Relaxed structures: Ti4CoAg

Films of Ti4CoAg were cut with (110) or (101) faces. Each has the bulk's composition, and bare surfaces. Indices refer to the conventional cell of the ordered crystal (P4/mmm). The in-plane lattice was held at the bulk's, and all atoms relaxed.

The (110) surface of Ti4CoAg (P4/mmm), 8.3 Å film, spin-polarized, relaxed in r2SCAN:
24
Lattice="10.7453 0 0 0 4.1953 0 0 0 19.2202" pbc="T T F"
Ti 1.434 0 6.459
Ti 9.311 0 6.459
Ti 3.361 2.098 6.539
Ti 7.384 2.098 6.539
Ag 5.373 0 6.582
Co 0 2.098 6.595
Co 0 0 8.504
Ti 1.494 2.098 8.54
Ti 9.252 2.098 8.54
Ti 3.326 0 8.555
Ti 7.42 0 8.555
Ag 5.373 2.098 8.614
Ag 5.373 0 10.606
Ti 1.494 0 10.68
Ti 9.252 0 10.68
Co 0 2.098 10.716
Ti 3.326 2.098 10.666
Ti 7.42 2.098 10.666
Co 0 0 12.625
Ag 5.373 2.098 12.638
Ti 3.361 0 12.681
Ti 7.384 0 12.681
Ti 1.434 2.098 12.761
Ti 9.311 2.098 12.761

The (110) surface of Ti4CoAg (P4/mmm), 8.3 Å film, spin-polarized, relaxed in PBEsol:
24
Lattice="10.6244 0 0 0 4.1468 0 0 0 19.2202" pbc="T T F"
Ti 1.393 0 6.51
Ti 9.232 0 6.51
Ag 5.312 0 6.609
Ti 3.339 2.073 6.591
Ti 7.286 2.073 6.591
Co 0 2.073 6.686
Co 0 0 8.523
Ti 3.289 0 8.543
Ti 7.335 0 8.543
Ti 1.486 2.073 8.561
Ag 5.312 2.073 8.611
Ti 9.138 2.073 8.561
Ag 5.312 0 10.609
Ti 1.486 0 10.66
Ti 9.138 0 10.66
Co 0 2.073 10.698
Ti 3.289 2.073 10.677
Ti 7.335 2.073 10.677
Co 0 0 12.534
Ti 3.339 0 12.629
Ti 7.286 0 12.629
Ag 5.312 2.073 12.611
Ti 1.393 2.073 12.71
Ti 9.232 2.073 12.71

The (101) surface of Ti4CoAg (P4/mmm), 11.3 Å film, spin-polarized, relaxed in r2SCAN:
24
Lattice="11.1473 0 0 0 2.9665 0 0 0 23.5151" pbc="T T F"
Ti 0.912 1.483 6.588
Ti 7.255 0 6.721
Ag 4.694 1.483 7.311
Co 10.543 0 7.632
Ti 2.411 0 8.339
Ti 8.648 1.483 8.553
Ti 6.317 0 9.261
Ti 0.333 1.483 9.411
Ag 3.963 1.483 10.257
Co 9.6 0 10.39
Ti 1.724 0 11.324
Ti 7.679 1.483 11.278
Ti 5.479 0 12.191
Ti 10.67 1.483 12.237
Co 8.75 0 13.125
Ag 3.24 1.483 13.259
Ti 6.869 1.483 14.104
Ti 0.885 0 14.254
Ti 9.702 1.483 14.962
Ti 4.791 0 15.176
Co 7.806 0 15.883
Ag 2.508 1.483 16.205
Ti 11.095 0 16.794
Ti 6.291 1.483 16.927

The (101) surface of Ti4CoAg (P4/mmm), 11.3 Å film, spin-polarized, relaxed in PBEsol:
24
Lattice="11.0216 0 0 0 2.9322 0 0 0 23.5151" pbc="T T F"
Ti 0.75 1.466 6.619
Ti 7.292 0 6.757
Ag 4.793 1.466 7.4
Co 10.393 0 7.707
Ti 2.375 0 8.285
Ti 8.518 1.466 8.559
Ti 6.289 0 9.366
Ti 0.348 1.466 9.441
Ag 3.872 1.466 10.225
Co 9.463 0 10.405
Ti 1.717 0 11.346
Ti 7.618 1.466 11.314
Ti 5.404 0 12.169
Ti 10.525 1.466 12.201
Co 8.68 0 13.11
Ag 3.249 1.466 13.29
Ti 0.831 0 14.149
Ti 6.773 1.466 14.074
Ti 9.624 1.466 14.956
Ti 4.746 0 15.23
Co 7.75 0 15.808
Ag 2.328 1.466 16.115
Ti 10.851 0 16.758
Ti 6.371 1.466 16.896
